Relaxed structures: P-43m Cu3VS4(110) on Fd-3m La2Zr2O7(110)

2 cells of Cu3VS4(110) on 1 of La2Zr2O7(110), with [1-10] along [1-10]; the film is strained by +0.9% and +0.9% in the plane and −0.5% along its normal. The learned potential PET-MAD placed the film on the substrate, for up to three pairs of terminations. DFT then relaxed up to 6 Å on each side of the interface, with the rest of the substrate held and the rest of the film rigid, and the same atoms of each slab alone.

The interface (36 Cu, 20 La, 70 O, 48 S, 12 V and 20 Zr atoms), relaxed in r2SCAN+rVV10:
206
Lattice="7.6252 0 0 0 10.7837 0 0 0 57.6" pbc="T T F"
O 1.7 8.136 7.259
O 5.925 8.134 7.265
La 3.809 9.623 7.488
Zr 0 9.255 7.585
O 1.493 0.008 7.812
O 6.132 0.007 7.811
O 3.814 0.68 9.133
O 3.813 5.228 9.343
La 1.927 6.744 9.265
La 5.697 6.744 9.26
O 3.81 8.34 9.299
Zr 1.81 1.202 9.428
Zr 5.815 1.199 9.428
O 0 2.134 9.353
O 0 5.549 9.412
O 0.003 8.571 9.418
O 2.254 2.711 10.804
O 5.368 2.712 10.8
O 1.597 10.747 10.951
O 6.027 10.748 10.952
Zr 3.811 4.118 11.111
La 7.624 4.053 11.105
La 3.812 9.314 11.34
Zr 0 9.361 11.331
O 2.242 5.39 11.615
O 5.381 5.387 11.62
O 1.597 8.108 11.593
O 6.028 8.105 11.588
O 3.813 0 13.15
La 1.906 1.348 13.15
La 5.719 1.348 13.15
O 0 2.696 13.15
O 3.813 3.158 13.15
O 0 5.854 13.15
Zr 1.906 6.74 13.15
Zr 5.719 6.74 13.15
O 3.813 7.626 13.15
O 0 10.322 13.15
O 2.233 5.392 14.73
O 5.392 5.392 14.73
O 1.579 8.088 14.73
O 6.046 8.088 14.73
La 0 4.044 15.057
Zr 3.813 4.044 15.057
Zr 0 9.436 15.057
La 3.813 9.436 15.057
O 1.579 0 15.383
O 6.046 0 15.383
O 2.233 2.696 15.383
O 5.392 2.696 15.383
O 3.813 0.462 16.963
Zr 1.906 1.348 16.963
Zr 5.719 1.348 16.963
O 0 2.234 16.963
O 3.813 4.93 16.963
O 0 5.392 16.963
La 1.906 6.74 16.963
La 5.719 6.74 16.963
O 3.813 8.088 16.963
O 0 8.55 16.963
O 1.579 0 18.542
O 6.046 0 18.542
O 2.233 2.696 18.542
O 5.392 2.696 18.542
La 0 4.044 18.869
Zr 3.813 4.044 18.869
Zr 0 9.436 18.869
La 3.813 9.436 18.869
O 2.233 5.392 19.196
O 5.392 5.392 19.196
O 1.579 8.088 19.196
O 6.046 8.088 19.196
O 3.813 0 20.775
La 1.906 1.348 20.775
La 5.719 1.348 20.775
O 0 2.696 20.775
O 3.813 3.158 20.775
O 0 5.854 20.775
Zr 1.906 6.74 20.775
Zr 5.719 6.74 20.775
O 3.813 7.626 20.775
O 0 10.322 20.775
O 2.255 5.386 22.309
O 5.402 5.376 22.322
O 6.039 8.101 22.324
O 1.602 8.093 22.368
La 3.826 9.33 22.646
Zr 0.006 9.355 22.606
La 0.008 4.061 22.793
Zr 3.816 4.111 22.794
O 1.59 10.762 22.987
O 6.014 10.751 22.983
O 2.228 2.724 23.105
O 5.366 2.685 23.101
Zr 1.791 1.248 24.486
Zr 5.773 1.219 24.474
O 0.053 5.523 24.491
O 7.546 8.617 24.516
O 7.588 2.129 24.59
O 3.832 5.166 24.569
La 5.734 6.694 24.643
O 3.786 0.67 24.742
La 1.993 6.693 24.653
O 3.904 8.299 24.671
O 1.465 0.025 26.104
O 6.155 10.69 26.095
Zr 0.051 9.178 26.388
O 1.767 8.186 26.518
La 3.506 9.719 26.521
O 6.497 7.617 26.793
Cu 5.909 0.434 27.891
S 4.196 1.854 28.012
Cu 5.922 6.461 28.15
S 3.792 7.144 28.151
S 6.045 4.812 29.633
S 6.003 9.998 29.721
S 2.409 10.113 29.732
V 4.202 0.562 29.784
Cu 4.302 3.25 29.821
S 2.42 4.522 29.899
V 4.088 5.889 29.853
Cu 4.11 8.62 29.879
Cu 6.127 0.499 31.631
S 4.246 1.793 31.592
Cu 6.106 5.951 31.622
Cu 2.306 0.554 31.66
S 0.384 1.795 31.735
Cu 2.273 5.854 31.723
S 0.396 7.172 31.743
S 4.159 7.172 31.661
V 0.376 0.506 33.529
Cu 0.325 3.198 33.54
S 6.171 4.633 33.508
V 0.355 5.891 33.54
Cu 0.386 8.593 33.531
S 2.178 10.019 33.527
S 6.209 10.005 33.52
S 2.137 4.587 33.579
S 0.358 1.783 35.33
S 0.358 7.175 35.33
Cu 2.264 0.513 35.409
Cu 6.077 0.516 35.411
Cu 2.264 5.905 35.409
Cu 6.077 5.908 35.411
S 4.17 1.783 35.493
S 4.17 7.175 35.493
V 4.17 0.504 37.29
Cu 4.162 3.202 37.29
S 2.368 4.617 37.29
S 5.968 4.616 37.289
V 4.17 5.896 37.29
Cu 4.162 8.594 37.29
S 2.368 10.009 37.29
S 5.968 10.008 37.289
S 4.17 1.783 39.087
S 4.17 7.175 39.087
Cu 2.265 0.516 39.168
Cu 6.077 0.513 39.167
Cu 2.265 5.908 39.168
Cu 6.077 5.905 39.167
S 0.357 1.783 39.25
S 0.357 7.175 39.25
V 0.357 0.504 41.047
Cu 0.349 3.202 41.047
S 2.155 4.616 41.046
S 6.181 4.617 41.047
V 0.357 5.896 41.047
Cu 0.349 8.594 41.047
S 2.155 10.008 41.046
S 6.181 10.009 41.047
S 0.358 1.783 42.844
S 0.358 7.175 42.844
Cu 2.264 0.513 42.924
Cu 6.077 0.516 42.925
Cu 2.264 5.905 42.924
Cu 6.077 5.908 42.925
S 4.17 1.783 43.007
S 4.17 7.175 43.007
V 4.17 0.504 44.804
Cu 4.162 3.202 44.805
S 2.368 4.617 44.804
S 5.968 4.616 44.803
V 4.17 5.896 44.804
Cu 4.162 8.594 44.805
S 2.368 10.009 44.804
S 5.968 10.008 44.803
S 4.169 1.782 46.6
S 4.169 7.174 46.6
Cu 2.244 0.541 46.67
Cu 6.062 0.475 46.706
Cu 2.244 5.933 46.67
Cu 6.062 5.867 46.706
S 0.322 1.774 46.784
S 0.322 7.166 46.784
S 2.212 4.585 48.51
S 2.212 9.977 48.51
V 0.337 0.499 48.587
Cu 0.378 3.197 48.577
S 6.221 4.639 48.618
V 0.337 5.891 48.587
Cu 0.378 8.589 48.577
S 6.221 10.031 48.618
Cu 2.333 0.745 50.032
Cu 2.333 6.137 50.032
S 0.464 1.797 50.384
S 0.464 7.189 50.384

The strained slab of P-43m Cu3VS4(110) alone (36 Cu, 48 S and 12 V atoms), relaxed in r2SCAN+rVV10:
96
Lattice="7.6252 0 0 0 10.7837 0 0 0 35.84" pbc="T T F"
S 4.298 1.79 6.722
S 4.298 7.181 6.722
Cu 6.11 0.634 6.979
Cu 6.11 6.026 6.979
V 4.179 0.488 8.518
Cu 4.208 3.183 8.529
S 2.433 4.617 8.469
V 4.179 5.88 8.518
Cu 4.208 8.574 8.529
S 2.433 10.008 8.469
S 6.042 4.578 8.597
S 6.042 9.97 8.597
S 4.154 1.76 10.327
S 4.154 7.152 10.327
Cu 2.267 0.451 10.374
Cu 6.063 0.522 10.442
Cu 2.267 5.843 10.374
Cu 6.063 5.913 10.442
S 0.371 1.754 10.488
S 0.371 7.146 10.488
V 0.376 0.477 12.285
Cu 0.373 3.173 12.283
S 2.169 4.589 12.282
S 6.199 4.593 12.293
V 0.376 5.869 12.285
Cu 0.373 8.565 12.283
S 2.169 9.981 12.282
S 6.199 9.984 12.293
S 0.374 1.758 14.082
S 0.374 7.15 14.082
Cu 2.281 0.488 14.161
Cu 6.094 0.491 14.162
S 4.186 1.758 14.244
Cu 2.281 5.88 14.161
Cu 6.094 5.883 14.162
S 4.186 7.15 14.244
V 4.186 0.48 16.041
Cu 4.178 3.177 16.042
S 2.385 4.592 16.041
S 5.984 4.591 16.04
V 4.186 5.872 16.041
Cu 4.178 8.569 16.042
S 2.385 9.984 16.041
S 5.984 9.983 16.04
S 4.187 1.758 17.839
S 4.187 7.15 17.839
Cu 2.281 0.491 17.919
Cu 6.093 0.488 17.918
Cu 2.281 5.883 17.919
Cu 6.093 5.88 17.918
S 0.373 1.758 18.002
S 0.373 7.15 18.002
V 0.373 0.48 19.799
Cu 0.366 3.177 19.799
S 2.172 4.591 19.797
S 6.197 4.592 19.799
V 0.373 5.872 19.799
Cu 0.366 8.569 19.799
S 2.172 9.983 19.797
S 6.197 9.984 19.799
S 0.374 1.758 21.596
S 0.374 7.15 21.596
Cu 2.281 0.488 21.675
Cu 6.094 0.491 21.677
Cu 2.281 5.88 21.675
Cu 6.094 5.883 21.677
S 4.186 1.758 21.759
S 4.186 7.15 21.759
V 4.186 0.48 23.556
Cu 4.178 3.177 23.556
S 2.385 4.592 23.556
S 5.984 4.591 23.555
V 4.186 5.872 23.556
Cu 4.178 8.569 23.556
S 2.385 9.984 23.556
S 5.984 9.983 23.555
Cu 2.26 0.516 25.422
S 4.185 1.757 25.352
Cu 2.26 5.908 25.422
S 4.185 7.149 25.352
Cu 6.078 0.45 25.457
S 0.339 1.75 25.535
Cu 6.078 5.842 25.457
S 0.339 7.141 25.535
V 0.353 0.474 27.339
Cu 0.394 3.172 27.328
S 2.228 4.56 27.262
V 0.353 5.866 27.339
Cu 0.394 8.564 27.328
S 2.228 9.952 27.262
S 6.238 4.614 27.369
S 6.238 10.006 27.369
Cu 2.35 0.72 28.784
Cu 2.35 6.112 28.784
S 0.48 1.773 29.136
S 0.48 7.164 29.136
